Relaxed structures from a DFT study of SiH2(NEt2)2 adsorbed on bare anatase TiO2(101)

They can include metastable forms and reference structures, such as a clean host or a free molecule. Learned potentials proposed many of the starting structures, and made any amorphous part.

A slab (C8H22N2O160SiTi80), relaxed in r2SCAN+rVV10 with the first 60 atoms held:
273
Lattice="15.2732 0 0 -6.3596 12.6643 0 0 0 37" pbc="T T F"
O 1.022 1.132 5
O 8.659 1.132 5
O -1.777 3.665 5
O 5.859 3.665 5
O 3.06 6.198 5
O 10.697 6.198 5
O 0.261 8.731 5
O 7.897 8.731 5
O -2.538 11.264 5
O 5.098 11.264 5
O 3.832 1.424 5.66
O 11.469 1.424 5.66
O 1.033 3.957 5.66
O 8.669 3.957 5.66
O -1.767 6.49 5.66
O 5.87 6.49 5.66
O 3.071 9.023 5.66
O 10.707 9.023 5.66
O 0.272 11.556 5.66
O 7.908 11.556 5.66
Ti 2.092 2.314 5.878
Ti 9.729 2.314 5.878
Ti -0.707 4.847 5.878
Ti 6.929 4.847 5.878
Ti -3.506 7.38 5.878
Ti 4.13 7.38 5.878
Ti 1.331 9.913 5.878
Ti 8.968 9.913 5.878
Ti -1.468 12.445 5.878
Ti 6.168 12.445 5.878
Ti 0.23 0.257 6.408
Ti 7.866 0.257 6.408
O 6.208 1.238 6.402
O 13.845 1.238 6.402
Ti 5.067 2.79 6.408
Ti 12.704 2.79 6.408
O 3.409 3.77 6.402
O 11.046 3.77 6.402
Ti 2.268 5.323 6.408
Ti 9.905 5.323 6.408
O 0.61 6.303 6.402
O 8.247 6.303 6.402
Ti -0.531 7.856 6.408
Ti 7.105 7.856 6.408
O -2.189 8.836 6.402
O 5.447 8.836 6.402
Ti -3.331 10.389 6.408
Ti 4.306 10.389 6.408
O -4.988 11.369 6.402
O 2.648 11.369 6.402
O 1.455 1.611 7.378
O 9.092 1.611 7.378
O -1.344 4.144 7.378
O 6.293 4.144 7.378
O 3.494 6.676 7.378
O 11.13 6.676 7.378
O 0.694 9.209 7.378
O 8.331 9.209 7.378
O -2.105 11.742 7.378
O 5.532 11.742 7.378
O 1.983 5.006 8.448
O 9.619 5.008 8.45
O 6.82 7.54 8.447
O -3.613 10.074 8.445
O 4.018 10.073 8.45
O 8.861 12.607 8.446
O 4.784 2.47 8.453
O 12.421 2.475 8.45
O -0.816 7.535 8.454
O 1.219 12.599 8.467
Ti 1.125 1.236 9.32
Ti 8.727 1.212 9.319
Ti -1.678 3.764 9.32
Ti 5.957 3.767 9.323
Ti 3.158 6.305 9.321
Ti 10.788 6.302 9.32
Ti 0.352 8.832 9.299
Ti 7.989 8.841 9.319
Ti -2.432 11.37 9.317
Ti 5.188 11.373 9.322
O 2.789 0.267 9.383
O 10.415 0.267 9.39
O -0.012 2.799 9.383
O 7.62 2.796 9.389
O 4.822 5.331 9.384
O 12.459 5.33 9.381
O 2.02 7.865 9.386
O 9.657 7.865 9.383
O -0.776 10.391 9.394
O 6.858 10.401 9.382
O 5.191 0.106 9.938
O 12.824 0.116 9.917
O 2.394 2.644 9.931
O 10.028 2.647 9.923
O -0.406 5.176 9.926
O 7.23 5.177 9.92
O -3.207 7.71 9.916
O 4.428 7.71 9.926
O 1.628 10.24 9.934
O 9.266 10.246 9.92
Ti 4.052 1.66 9.995
Ti 11.67 1.669 9.987
Ti 1.249 4.195 9.986
Ti 8.889 4.185 9.989
Ti -1.57 6.708 10.009
Ti 6.088 6.723 9.984
Ti -4.355 9.26 9.977
Ti 3.285 9.262 9.991
Ti 8.116 11.799 9.981
Ti 0.482 11.777 10.061
O 0.405 0.454 10.841
O 5.243 2.981 10.85
O 12.876 2.994 10.849
O 2.446 5.513 10.843
O 10.09 5.512 10.848
O -0.362 8.051 10.843
O 7.273 8.055 10.841
O -3.151 10.583 10.841
O 4.477 10.586 10.845
O 8.033 0.451 10.862
O 10.654 8.942 11.931
O 7.838 11.491 11.943
O 3.77 1.341 11.963
O 11.409 1.356 11.95
O 0.963 3.886 11.954
O 8.602 3.892 11.953
O -1.843 6.404 11.971
O 5.811 6.412 11.95
O 3.005 8.952 11.958
O 0.2 11.47 12.005
Ti -0.628 7.752 12.736
Ti 0.133 0.142 12.801
Ti 7.708 0.092 12.827
Ti 4.96 2.666 12.818
Ti 12.608 2.671 12.805
Ti 2.171 5.208 12.805
Ti 9.796 5.213 12.808
Ti 6.99 7.748 12.803
Ti -3.414 10.281 12.786
Ti 4.189 10.28 12.814
O 6.608 1.679 12.893
O 14.257 1.697 12.87
O 3.819 4.218 12.875
O 11.46 4.227 12.897
O 1.026 6.762 12.863
O 8.655 6.758 12.858
O -1.778 9.282 12.899
O 5.845 9.29 12.877
O -4.575 11.825 12.865
O 3.043 11.823 12.878
O 1.389 1.534 13.417
O 9.021 1.542 13.39
O -1.414 4.064 13.448
O 6.224 4.061 13.417
O 3.433 6.599 13.397
O 11.06 6.598 13.441
Ti 9.92 8.171 13.443
O 8.257 9.145 13.382
O 5.453 11.673 13.407
Ti 3.057 0.56 13.491
Ti 10.659 0.574 13.461
Ti 0.262 3.101 13.479
Ti 7.896 3.08 13.469
Ti 5.098 5.624 13.474
Ti 2.292 8.162 13.48
O 0.625 9.124 13.452
Ti 7.118 10.709 13.461
O -2.177 11.656 13.45
Ti -2.572 5.602 13.555
Ti -0.532 10.65 13.675
O 11.849 1.875 14.348
O 1.439 4.394 14.348
O 9.07 4.394 14.349
O -1.337 6.943 14.317
O 6.264 6.933 14.346
O -4.184 9.476 14.318
O 8.291 12.007 14.336
O 4.226 1.86 14.36
O 3.451 9.489 14.357
O 0.67 11.997 14.405
O 2.721 0.195 15.441
O 10.327 0.229 15.403
O -0.047 2.711 15.426
O 7.588 2.728 15.419
O 4.759 5.265 15.422
O 2.039 7.759 15.416
O 9.573 7.824 15.372
O 6.796 10.335 15.408
O 12.468 5.316 15.538
O -0.838 10.324 15.534
Ti -1.555 6.716 16.188
O -2.766 8.222 16.325
Ti -4.426 9.187 16.315
O 9.683 10.734 16.334
O 5.606 0.576 16.415
O 13.238 0.586 16.383
Ti 3.955 1.543 16.404
Ti 11.603 1.568 16.35
O 2.818 3.099 16.399
Ti 1.164 4.079 16.389
Ti 8.778 4.13 16.367
O 0.045 5.638 16.369
O 7.644 5.656 16.386
Ti 5.97 6.637 16.384
O 4.845 8.185 16.394
Ti 3.178 9.176 16.391
Ti 0.303 11.628 16.43
Ti 8.031 11.685 16.372
O 10.497 3.188 16.463
O 2.011 10.697 16.464
Ti -0.703 2.027 16.92
Ti 6.951 2.022 16.919
Ti 4.145 4.547 16.924
Ti 1.378 7.07 16.906
Ti 8.951 7.148 16.877
Ti 6.151 9.646 16.907
Ti -4.282 12.164 16.941
Ti 3.331 12.19 16.904
O -0.322 8.019 16.993
O 5.197 2.915 17.149
O 12.85 2.936 17.121
Ti 11.722 4.544 17.129
O 10.033 5.524 17.099
O 7.21 8.001 17.134
O 4.417 10.541 17.119
O 0.336 0.38 17.171
O 7.978 0.398 17.168
O 2.403 5.424 17.172
O -3.259 10.51 17.203
Ti -1.542 9.515 17.296
O 10.017 8.342 17.735
O 3.155 0.679 17.819
O 10.79 0.699 17.764
O 0.351 3.22 17.808
O 8.005 3.243 17.783
O 5.201 5.751 17.798
O -2.283 6.037 17.836
O 2.413 8.27 17.802
O 7.239 10.817 17.786
O -0.488 10.869 17.903
N -1.887 8.415 19.226
H 11.96 1.879 19.275
N 11.665 4.684 19.303
Si -2.85 6.556 19.315
H 0.87 9.65 19.303
H -1.668 3.904 19.374
H 9.656 5.215 19.432
H -0.077 7.372 19.375
H 11.1 7.183 19.456
H -3.707 9.394 19.521
H 9.95 3.526 19.771
C 10.339 4.535 19.942
C -0.596 8.157 19.937
H -2.31 10.404 19.862
C 12.689 3.825 19.964
C -2.722 9.396 19.99
C 12.319 2.367 20.177
C 0.355 9.315 20.199
H 13.203 1.828 20.528
H -2.076 6.254 20.537
H -0.156 10.173 20.638
H 11.547 2.249 20.939
H 12.929 4.267 20.938
H -0.833 7.697 20.9
H 1.11 8.973 20.911
C 10.328 4.859 21.432
C -2.886 9.127 21.483
H 10.691 5.871 21.621
H -3.287 8.131 21.679
H 9.303 4.798 21.804
H -3.591 9.853 21.891
H 10.935 4.167 22.016
H -1.95 9.232 22.032

A slab (C8H22N2O160SiTi80), relaxed in r2SCAN+rVV10 with the first 60 atoms held:
273
Lattice="15.2732 0 0 -6.3596 12.6643 0 0 0 37" pbc="T T F"
O 1.022 1.132 5
O 8.659 1.132 5
O -1.777 3.665 5
O 5.859 3.665 5
O 3.06 6.198 5
O 10.697 6.198 5
O 0.261 8.731 5
O 7.897 8.731 5
O -2.538 11.264 5
O 5.098 11.264 5
O 3.832 1.424 5.66
O 11.469 1.424 5.66
O 1.033 3.957 5.66
O 8.669 3.957 5.66
O -1.767 6.49 5.66
O 5.87 6.49 5.66
O 3.071 9.023 5.66
O 10.707 9.023 5.66
O 0.272 11.556 5.66
O 7.908 11.556 5.66
Ti 2.092 2.314 5.878
Ti 9.729 2.314 5.878
Ti -0.707 4.847 5.878
Ti 6.929 4.847 5.878
Ti -3.506 7.38 5.878
Ti 4.13 7.38 5.878
Ti 1.331 9.913 5.878
Ti 8.968 9.913 5.878
Ti -1.468 12.445 5.878
Ti 6.168 12.445 5.878
Ti 0.23 0.257 6.408
Ti 7.866 0.257 6.408
O 6.208 1.238 6.402
O 13.845 1.238 6.402
Ti 5.067 2.79 6.408
Ti 12.704 2.79 6.408
O 3.409 3.77 6.402
O 11.046 3.77 6.402
Ti 2.268 5.323 6.408
Ti 9.905 5.323 6.408
O 0.61 6.303 6.402
O 8.247 6.303 6.402
Ti -0.531 7.856 6.408
Ti 7.105 7.856 6.408
O -2.189 8.836 6.402
O 5.447 8.836 6.402
Ti -3.331 10.389 6.408
Ti 4.306 10.389 6.408
O -4.988 11.369 6.402
O 2.648 11.369 6.402
O 1.455 1.611 7.378
O 9.092 1.611 7.378
O -1.344 4.144 7.378
O 6.293 4.144 7.378
O 3.494 6.676 7.378
O 11.13 6.676 7.378
O 0.694 9.209 7.378
O 8.331 9.209 7.378
O -2.105 11.742 7.378
O 5.532 11.742 7.378
O 4.782 2.474 8.448
O 1.983 5.006 8.447
O -0.816 7.538 8.448
O 6.821 7.538 8.448
O -3.616 10.071 8.448
O 4.022 10.072 8.448
O 1.223 12.605 8.448
O 8.858 12.604 8.449
O 12.417 2.472 8.451
O 9.619 5.003 8.454
Ti 1.115 1.236 9.322
Ti 8.754 1.236 9.32
Ti -1.686 3.767 9.322
Ti 5.956 3.768 9.321
Ti 3.156 6.301 9.321
Ti 10.787 6.296 9.322
Ti 0.355 8.833 9.321
Ti 7.994 8.834 9.321
Ti -2.445 11.367 9.321
Ti 5.195 11.367 9.321
O 2.783 0.265 9.384
O 10.42 0.265 9.386
O -0.018 2.798 9.385
O 7.621 2.797 9.387
O 4.822 5.33 9.385
O 12.456 5.329 9.386
O 2.023 7.864 9.384
O 9.659 7.862 9.386
O -0.777 10.396 9.384
O 6.861 10.397 9.384
O 5.19 0.112 9.92
O 12.827 0.111 9.926
O 2.39 2.645 9.922
O 10.027 2.643 9.93
O -0.409 5.177 9.922
O 7.229 5.176 9.927
O -3.207 7.709 9.923
O 4.43 7.71 9.923
O 1.63 10.243 9.92
O 9.267 10.242 9.925
Ti 4.045 1.661 9.986
Ti 11.683 1.659 9.993
Ti 1.245 4.194 9.985
Ti 8.882 4.192 10.001
Ti -1.554 6.726 9.987
Ti 6.085 6.727 9.986
Ti -4.349 9.257 9.988
Ti 3.285 9.259 9.985
Ti 0.484 11.791 9.985
Ti 8.124 11.791 9.988
O 0.401 0.449 10.846
O 8.039 0.449 10.846
O 5.242 2.98 10.846
O 12.875 2.98 10.849
O 2.439 5.513 10.844
O 10.076 5.512 10.85
O -0.36 8.046 10.845
O 7.279 8.046 10.845
O -3.159 10.58 10.845
O 4.481 10.579 10.845
O 3.762 1.344 11.948
O 2.999 8.946 11.948
O 0.201 11.476 11.947
O 11.396 1.341 11.961
O 0.961 3.877 11.951
O 8.596 3.873 11.967
O -1.837 6.409 11.953
O 5.803 6.409 11.95
O 10.639 8.941 11.954
O 7.838 11.476 11.954
Ti 0.116 0.134 12.812
Ti 7.759 0.135 12.804
Ti 4.958 2.666 12.806
Ti 12.588 2.662 12.813
Ti 2.155 5.197 12.808
Ti 9.786 5.188 12.814
Ti -0.645 7.729 12.81
Ti 6.998 7.729 12.81
Ti -3.445 10.263 12.811
Ti 4.198 10.264 12.807
O 6.611 1.681 12.882
O 14.244 1.681 12.877
O 3.812 4.215 12.87
O 11.446 4.212 12.879
O 1.01 6.746 12.872
O 8.65 6.745 12.877
O -1.789 9.279 12.871
O 5.852 9.28 12.873
O -4.589 11.813 12.873
O 3.052 11.813 12.876
O 1.379 1.529 13.411
O 9.016 1.523 13.428
O -1.42 4.06 13.415
O 6.216 4.058 13.425
O 3.418 6.595 13.402
O 11.056 6.592 13.415
O 0.619 9.126 13.409
O 8.259 9.124 13.412
O -2.181 11.66 13.409
O 5.458 11.656 13.421
Ti 3.045 0.558 13.471
Ti 10.684 0.553 13.492
Ti 0.246 3.093 13.475
Ti 7.88 3.084 13.513
Ti -2.553 5.623 13.477
Ti 5.085 5.624 13.471
Ti 2.285 8.156 13.469
Ti 9.927 8.152 13.479
Ti -0.515 10.687 13.467
Ti 7.127 10.686 13.477
O 4.211 1.857 14.342
O 1.417 4.389 14.347
O -1.382 6.922 14.35
O 6.263 6.916 14.347
O 3.462 9.445 14.343
O 0.66 11.979 14.34
O 11.855 1.853 14.356
O 9.06 4.388 14.36
O -4.178 9.452 14.352
O 8.298 11.985 14.351
O 2.709 0.183 15.416
O 10.354 0.172 15.437
O -0.091 2.716 15.421
O 4.733 5.267 15.411
O 12.384 5.251 15.423
O 1.948 7.779 15.413
O 9.588 7.781 15.425
O -0.853 10.316 15.413
O 6.801 10.306 15.42
O 7.552 2.717 15.45
O 5.6 0.566 16.37
O 13.235 0.557 16.396
Ti 3.943 1.547 16.373
Ti 11.574 1.536 16.393
O 2.783 3.095 16.387
O 10.433 3.089 16.404
Ti 1.128 4.074 16.39
Ti 8.769 4.063 16.395
O -0.01 5.63 16.391
O 7.633 5.622 16.4
Ti -1.666 6.609 16.393
Ti 5.976 6.602 16.386
O -2.8 8.164 16.397
O 4.839 8.152 16.386
Ti -4.46 9.14 16.395
Ti 3.181 9.136 16.376
O 2.042 10.686 16.375
O 9.676 10.692 16.398
Ti 0.386 11.682 16.362
Ti 8.018 11.669 16.393
Ti -0.726 2.012 16.92
Ti 11.748 4.546 16.921
Ti 4.096 4.554 16.902
Ti 1.309 7.086 16.914
Ti 8.955 7.074 16.924
Ti -1.479 9.625 16.92
Ti 6.158 9.605 16.916
Ti 3.355 12.134 16.945
Ti -4.277 12.152 16.921
Ti 6.905 2.003 16.982
O 0.338 0.371 17.148
O 7.984 0.368 17.108
O 5.163 2.924 17.095
O 12.809 2.902 17.147
O 2.361 5.439 17.146
O -0.427 7.975 17.146
O -3.221 10.507 17.148
O 4.421 10.49 17.128
O 10.011 5.436 17.151
O 7.21 7.962 17.153
O 3.158 0.671 17.791
O 10.796 0.664 17.808
O 0.339 3.2 17.8
O 7.996 3.21 17.822
O -2.456 5.731 17.801
O 5.175 5.727 17.792
O 2.386 8.265 17.791
O 10.021 8.263 17.803
O -0.399 10.809 17.789
O 7.22 10.794 17.8
H 6.277 1.415 18.893
H 1.997 11.008 19.013
H 5.814 3.644 19.338
H 3.629 11.59 19.523
C 2.709 11.088 19.841
H 8.971 2.326 19.995
H 6.759 5.786 20.066
H 2.983 10.068 20.121
H 10.085 1.002 20.183
H 7.95 4.488 20.257
Si 6.522 1.105 20.353
C 5.892 3.846 20.405
C 6.996 4.875 20.621
N 8.097 0.56 20.69
C 9.228 1.491 20.654
H 4.927 4.272 20.71
H -0.726 12.629 20.687
C 2.065 11.841 21
N 6.116 2.581 21.093
H 1.148 11.325 21.295
H 7.11 5.143 21.673
H 2.735 11.814 21.869
C 9.61 2.019 22.03
H 10.493 2.659 21.964
C 5.93 2.594 22.542
H 8.794 2.606 22.455
H 3.936 1.758 22.576
H 3.965 3.523 22.592
H 9.841 1.204 22.719
H 6.409 1.701 22.958
C 4.466 2.629 22.964
H 6.466 3.446 22.978
H 4.38 2.63 24.053

A slab (C8H22N2O160SiTi80), relaxed in r2SCAN+rVV10 with the first 60 atoms held:
273
Lattice="15.2732 0 0 -6.3596 12.6643 0 0 0 37" pbc="T T F"
O 1.022 1.132 5
O 8.659 1.132 5
O -1.777 3.665 5
O 5.859 3.665 5
O 3.06 6.198 5
O 10.697 6.198 5
O 0.261 8.731 5
O 7.897 8.731 5
O -2.538 11.264 5
O 5.098 11.264 5
O 3.832 1.424 5.66
O 11.469 1.424 5.66
O 1.033 3.957 5.66
O 8.669 3.957 5.66
O -1.767 6.49 5.66
O 5.87 6.49 5.66
O 3.071 9.023 5.66
O 10.707 9.023 5.66
O 0.272 11.556 5.66
O 7.908 11.556 5.66
Ti 2.092 2.314 5.878
Ti 9.729 2.314 5.878
Ti -0.707 4.847 5.878
Ti 6.929 4.847 5.878
Ti -3.506 7.38 5.878
Ti 4.13 7.38 5.878
Ti 1.331 9.913 5.878
Ti 8.968 9.913 5.878
Ti -1.468 12.445 5.878
Ti 6.168 12.445 5.878
Ti 0.23 0.257 6.408
Ti 7.866 0.257 6.408
O 6.208 1.238 6.402
O 13.845 1.238 6.402
Ti 5.067 2.79 6.408
Ti 12.704 2.79 6.408
O 3.409 3.77 6.402
O 11.046 3.77 6.402
Ti 2.268 5.323 6.408
Ti 9.905 5.323 6.408
O 0.61 6.303 6.402
O 8.247 6.303 6.402
Ti -0.531 7.856 6.408
Ti 7.105 7.856 6.408
O -2.189 8.836 6.402
O 5.447 8.836 6.402
Ti -3.331 10.389 6.408
Ti 4.306 10.389 6.408
O -4.988 11.369 6.402
O 2.648 11.369 6.402
O 1.455 1.611 7.378
O 9.092 1.611 7.378
O -1.344 4.144 7.378
O 6.293 4.144 7.378
O 3.494 6.676 7.378
O 11.13 6.676 7.378
O 0.694 9.209 7.378
O 8.331 9.209 7.378
O -2.105 11.742 7.378
O 5.532 11.742 7.378
O 9.618 5.004 8.449
O -0.816 7.537 8.448
O 6.818 7.537 8.45
O -3.618 10.072 8.448
O 1.219 12.601 8.448
O 8.857 12.603 8.45
O 4.78 2.472 8.451
O 12.417 2.471 8.451
O 1.981 5.005 8.451
O 4.019 10.07 8.452
Ti 1.108 1.234 9.319
Ti 8.759 1.241 9.301
Ti -1.687 3.764 9.318
Ti 5.952 3.767 9.316
Ti 3.153 6.295 9.319
Ti 10.787 6.299 9.317
Ti 0.358 8.826 9.317
Ti 7.985 8.832 9.318
Ti -2.451 11.367 9.317
Ti 5.188 11.362 9.319
O 2.776 0.259 9.396
O 10.412 0.258 9.395
O -0.023 2.792 9.395
O 7.615 2.79 9.395
O 4.816 5.324 9.395
O 12.452 5.324 9.393
O 2.016 7.856 9.398
O 9.652 7.858 9.393
O -0.783 10.39 9.392
O 6.852 10.39 9.395
O 5.187 0.11 9.921
O 12.825 0.11 9.919
O 2.388 2.643 9.922
O 10.026 2.641 9.919
O -0.41 5.176 9.921
O 7.227 5.176 9.918
O -3.209 7.709 9.914
O 4.428 7.708 9.921
O 1.628 10.24 9.922
O 9.265 10.242 9.92
Ti 4.037 1.657 9.984
Ti 11.681 1.653 9.989
Ti 1.241 4.19 9.988
Ti 8.878 4.191 9.985
Ti -1.56 6.719 9.979
Ti 6.079 6.722 9.987
Ti -4.36 9.252 9.978
Ti 3.283 9.253 9.99
Ti 0.472 11.777 9.971
Ti 8.117 11.787 9.986
O 8.035 0.442 10.846
O 0.392 0.445 10.854
O 5.234 2.976 10.856
O 12.871 2.975 10.855
O 2.439 5.505 10.856
O 10.072 5.51 10.853
O -0.364 8.041 10.854
O 7.27 8.043 10.854
O -3.163 10.573 10.853
O 4.473 10.574 10.857
O -1.852 6.402 11.949
O 10.629 8.928 11.948
O 3.753 1.334 11.958
O 11.391 1.33 11.957
O 0.95 3.869 11.959
O 8.59 3.871 11.952
O 5.79 6.399 11.955
O 2.99 8.933 11.96
O 0.189 11.467 11.962
O 7.824 11.467 11.956
Ti 7.778 0.154 12.73
Ti 0.092 0.13 12.799
Ti 4.957 2.66 12.784
Ti 12.578 2.656 12.799
Ti 2.155 5.178 12.8
Ti 9.782 5.193 12.796
Ti -0.636 7.701 12.788
Ti 6.977 7.724 12.798
Ti -3.471 10.262 12.788
Ti 4.184 10.256 12.8
O 6.595 1.662 12.887
O 14.224 1.662 12.9
O 3.792 4.187 12.903
O 11.428 4.195 12.892
O 0.995 6.725 12.893
O 8.628 6.728 12.891
O -1.801 9.267 12.895
O 5.826 9.258 12.901
O -4.605 11.799 12.884
O 3.03 11.794 12.893
O 1.368 1.52 13.404
O 9.012 1.52 13.398
O -1.43 4.05 13.407
O 6.208 4.049 13.408
O 3.409 6.581 13.408
O 11.043 6.583 13.417
O 0.607 9.113 13.418
O 8.243 9.117 13.404
Ti -0.554 10.644 13.435
O -2.195 11.646 13.426
O 5.445 11.647 13.416
Ti 3.022 0.544 13.46
Ti 10.68 0.542 13.479
Ti 0.234 3.082 13.477
Ti 7.874 3.084 13.466
Ti -2.568 5.606 13.461
Ti 5.075 5.612 13.474
Ti 2.281 8.139 13.476
Ti 9.902 8.139 13.459
Ti 7.111 10.674 13.475
O 4.216 1.816 14.381
O 11.831 1.835 14.371
O 1.406 4.357 14.374
O 9.037 4.368 14.366
O -1.388 6.883 14.356
O 6.236 6.897 14.369
O -4.217 9.443 14.354
O 3.428 9.437 14.379
O 0.661 11.994 14.379
O 8.273 11.964 14.368
O 2.658 0.179 15.417
O 10.317 0.153 15.427
O -0.118 2.69 15.429
O 7.528 2.688 15.408
O 4.722 5.221 15.42
O 12.367 5.211 15.421
O 1.932 7.742 15.425
O 9.545 7.766 15.419
O -0.847 10.308 15.441
O 6.761 10.286 15.427
Ti 0.433 11.712 16.186
Ti 3.928 1.513 16.318
Ti -1.66 6.526 16.339
O -2.824 8.142 16.34
Ti -4.54 9.132 16.34
O 13.189 0.526 16.435
Ti 11.535 1.526 16.37
O 10.394 3.062 16.434
Ti 1.124 4.021 16.373
Ti 8.749 4.054 16.36
O -0.042 5.579 16.441
O 7.602 5.589 16.431
Ti 5.951 6.574 16.37
O 4.792 8.11 16.448
Ti 3.158 9.103 16.369
O 9.631 10.659 16.431
Ti 7.951 11.661 16.371
O 5.553 0.485 16.491
O 2.755 3.023 16.467
O 1.968 10.641 16.476
Ti -1.595 9.483 16.81
Ti -0.758 2 16.929
Ti 6.891 2.004 16.902
Ti 4.09 4.525 16.915
Ti 11.721 4.527 16.926
Ti 1.303 7.045 16.919
Ti 8.924 7.055 16.921
Ti 6.131 9.581 16.925
Ti -4.339 12.131 16.899
Ti 3.349 12.115 16.931
O 0.306 0.347 17.139
O 7.939 0.337 17.121
O 5.144 2.861 17.108
O 12.775 2.885 17.14
O 2.348 5.403 17.122
O 9.982 5.414 17.133
O 7.188 7.939 17.137
O -0.463 7.952 17.114
O -3.25 10.472 17.118
O 4.38 10.47 17.128
O 3.15 0.559 17.831
O 10.741 0.636 17.812
O 0.313 3.16 17.814
O 7.937 3.159 17.803
O -2.492 5.724 17.798
O 5.156 5.674 17.807
O 2.335 8.226 17.816
O 10.012 8.23 17.796
O 7.179 10.767 17.807
O -0.517 10.728 17.943
H -2.054 12.567 18.949
H -1.981 7.914 19.228
H -2.816 9.466 19.176
H 6.375 0.944 19.314
H 4.132 2.262 19.474
Si -0.473 10.831 19.548
C -2.274 8.778 19.837
N -1.555 12.342 19.849
H 1.043 7.731 19.918
C 5.657 0.886 20.138
H 0.828 11.22 20.119
H 5.545 3.016 20.215
C 4.862 2.168 20.277
H -0.4 6.786 20.339
H 11.134 7.923 20.424
N -1.087 9.481 20.352
H -3.204 11.259 20.532
H 3.01 0.336 20.708
C 0.356 7.472 20.727
C -2.669 12.158 20.839
C -3.243 8.308 20.91
H 6.246 0.677 21.032
H 4.34 2.219 21.233
C -0.268 8.732 21.31
H 0.921 6.941 21.496
H -2.817 7.506 21.514
H -3.53 9.125 21.577
H 0.522 9.397 21.669
H -0.881 8.485 22.184
C -2.199 12.038 22.272
H -1.491 11.217 22.392
H 4.621 0.294 22.633
H -3.059 11.831 22.909
